Relaxed surfaces of Fe2Zn3SiS8 (P21)

Miller indices refer to the conventional cell with roughly a = 12.9 Å, b = 6.1 Å, c = 7.3 Å, beta = 90.3°. A slab's termination, or an adsorbate's site, needn't be the most stable one. Unless it was free, the lattice is the bulk crystal's, which may come from another functional.

A (30-1) slab (12 Fe, 48 S, 6 Si and 18 Zn atoms, net moment 2.8 μB), relaxed in r2SCAN with the first 44 atoms held:
84
Lattice="6.08 0 0 0 25.0795 0 0 0 25.4004" pbc="T T F"
S 2.339 20.732 10.736
Fe 3.037 4.135 10.828
S 5.27 4.179 10.83
S 2.23 8.32 10.812
Fe 6.077 8.365 10.815
Zn 3.038 10.511 10.769
S 5.372 10.489 10.776
Zn 6.068 20.796 10.76
Zn 3.04 22.965 10.764
S 5.387 23.059 10.782
S 2.332 2.01 10.867
Zn 6.078 1.988 10.874
S 2.347 14.519 10.861
Zn 0 14.614 10.879
Zn 3.028 16.782 10.883
S 5.379 16.847 10.906
Fe 6.066 5.237 12.648
S 2.217 5.253 12.589
S 5.308 7.36 12.674
S 2.234 11.602 12.682
S 5.156 13.469 12.672
Si 3.021 13.602 12.674
Si 6.061 17.727 12.726
S 2.116 17.86 12.728
S 5.274 19.727 12.718
S 2.268 23.969 12.727
Fe 3.026 1.012 12.752
S 5.257 0.996 12.812
S 5.372 4.24 14.534
Zn 3.038 4.261 14.527
S 2.339 14.482 14.494
Zn 6.068 14.547 14.517
Zn 3.04 16.715 14.521
S 5.387 16.81 14.539
S 2.23 2.071 14.57
Fe 6.077 2.115 14.573
S 2.347 8.27 14.619
Zn 0 8.364 14.637
Zn 3.028 10.533 14.641
S 2.332 20.84 14.624
Zn 6.078 20.818 14.631
Fe 3.037 22.965 14.585
S 5.27 23.009 14.588
S 5.379 10.597 14.664
S 5.747 10.558 7.095
S 2.333 20.68 7.141
S 3.165 8.322 7.196
S 5.368 23.15 7.169
Zn 1.799 9.979 7.646
Zn 0.147 21.109 7.66
Zn 3.181 22.714 7.688
Fe 4.76 9.285 8.596
S 5.294 0.968 8.942
S 2.411 11.738 8.92
S 5.389 13.735 8.884
S 2.285 17.731 8.886
S 5.168 19.605 8.917
S 2.357 5.103 8.982
Fe 0.124 11.775 8.997
Si 2.989 19.647 8.99
Si 6.031 24.142 9.035
S 2.127 24.218 8.963
Fe 3.131 7.085 9.129
S 5.374 7.166 9.094
Fe 0.091 24.244 16.272
S 2.334 24.163 16.307
S 5.397 1.146 16.418
S 5.167 7.111 16.437
Si 2.991 7.187 16.366
Si 6.029 11.682 16.41
Fe 3.164 19.554 16.403
S 2.254 5.282 16.458
S 2.128 11.724 16.483
S 5.325 13.598 16.514
S 2.349 17.594 16.517
S 5.451 19.591 16.48
Fe 1.72 22.044 16.804
Zn 0.141 8.615 17.712
Zn 3.187 10.22 17.74
Zn 4.839 21.35 17.754
S 2.328 8.179 18.231
S 0.125 23.007 18.204
S 5.373 10.65 18.259
S 2.707 20.771 18.306

A (100) slab (4 Fe, 16 S, 2 Si and 6 Zn atoms), relaxed in r2SCAN with the first 14 atoms held:
28
Lattice="6.08 0 0 0 7.2922 0 0 0 24.9278" pbc="T T F"
S 5.257 5.145 10.231
Fe 3.037 1.433 10.314
S 5.27 1.396 10.289
Fe 3.026 5.101 10.274
S 2.332 3.274 11.376
Zn 6.078 3.296 11.381
S 2.268 6.907 11.39
S 5.387 6.684 13.525
S 5.274 3.246 13.583
Zn 3.04 6.756 13.589
S 2.116 4.851 14.536
Si 6.061 4.964 14.606
Zn 6.068 1.32 14.71
S 2.339 1.363 14.763
S 5.406 3.253 6.991
S 5.374 6.919 7.131
Zn 3.271 3.257 7.715
Fe 6.077 5.125 8.12
S 2.257 1.308 8.193
Fe 6.076 1.401 8.159
S 2.257 5.216 8.153
S 5.365 4.799 16.62
Zn 2.963 4.754 16.714
Si 2.99 1.287 16.815
S 5.164 1.402 16.887
Zn 0.168 6.776 17.267
S 2.285 2.913 17.895
S 2.353 6.779 17.865

A (001) slab (8 Fe, 32 S, 4 Si and 12 Zn atoms), relaxed in r2SCAN:
56
Lattice="6.08 0 0 0 12.9287 0 0 0 28.841" pbc="T T F"
S 5.332 2.169 6.995
S 2.28 4.552 7.146
Zn 0.133 4.122 7.571
S 5.021 5.849 8.481
Fe 0.011 1.088 8.684
Si 2.875 5.763 8.719
S 2.252 1.189 8.761
S 5.306 11.89 8.764
S 2.283 7.763 8.878
Zn 0.166 7.454 9.456
Fe 3.685 12.887 9.956
Zn 2.772 2.607 10.547
S 5.112 2.053 10.55
S 2.24 4.797 10.606
Zn 0.111 11.068 10.763
S 2.437 11.197 10.877
S 5.256 8.916 10.958
Fe 5.995 1.371 12.544
S 2.149 1.453 12.549
Zn 3.023 5.922 12.491
S 5.381 5.95 12.468
S 2.11 8.063 12.562
Si 6.057 7.969 12.702
S 5.23 12.199 12.652
Fe 2.98 12.272 12.735
S 5.255 2.58 14.278
S 2.336 4.746 14.429
Zn 6.07 4.782 14.377
S 5.376 9.046 14.412
Zn 3.03 9.01 14.464
S 2.215 11.212 14.563
Fe 6.02 1.521 16.106
Si 3.017 5.824 16.139
S 2.19 1.593 16.189
S 5.15 5.729 16.279
Zn 6.063 7.871 16.35
S 5.189 12.34 16.292
Fe 2.955 12.421 16.297
S 2.341 7.843 16.373
S 2.216 4.876 17.883
S 5.477 2.595 17.964
Zn 3.151 2.725 18.078
S 5.28 8.995 18.235
Zn 5.812 11.185 18.294
S 2.072 11.74 18.291
Fe 0.645 0.905 18.885
Zn 3.206 6.339 19.385
S 5.323 6.029 19.963
S 2.266 1.903 20.078
Si 5.915 8.029 20.122
S 5.292 12.604 20.08
Fe 3.051 12.704 20.157
S 1.981 7.943 20.36
Zn 3.173 9.67 21.27
S 5.32 9.241 21.695
S 2.292 11.624 21.846
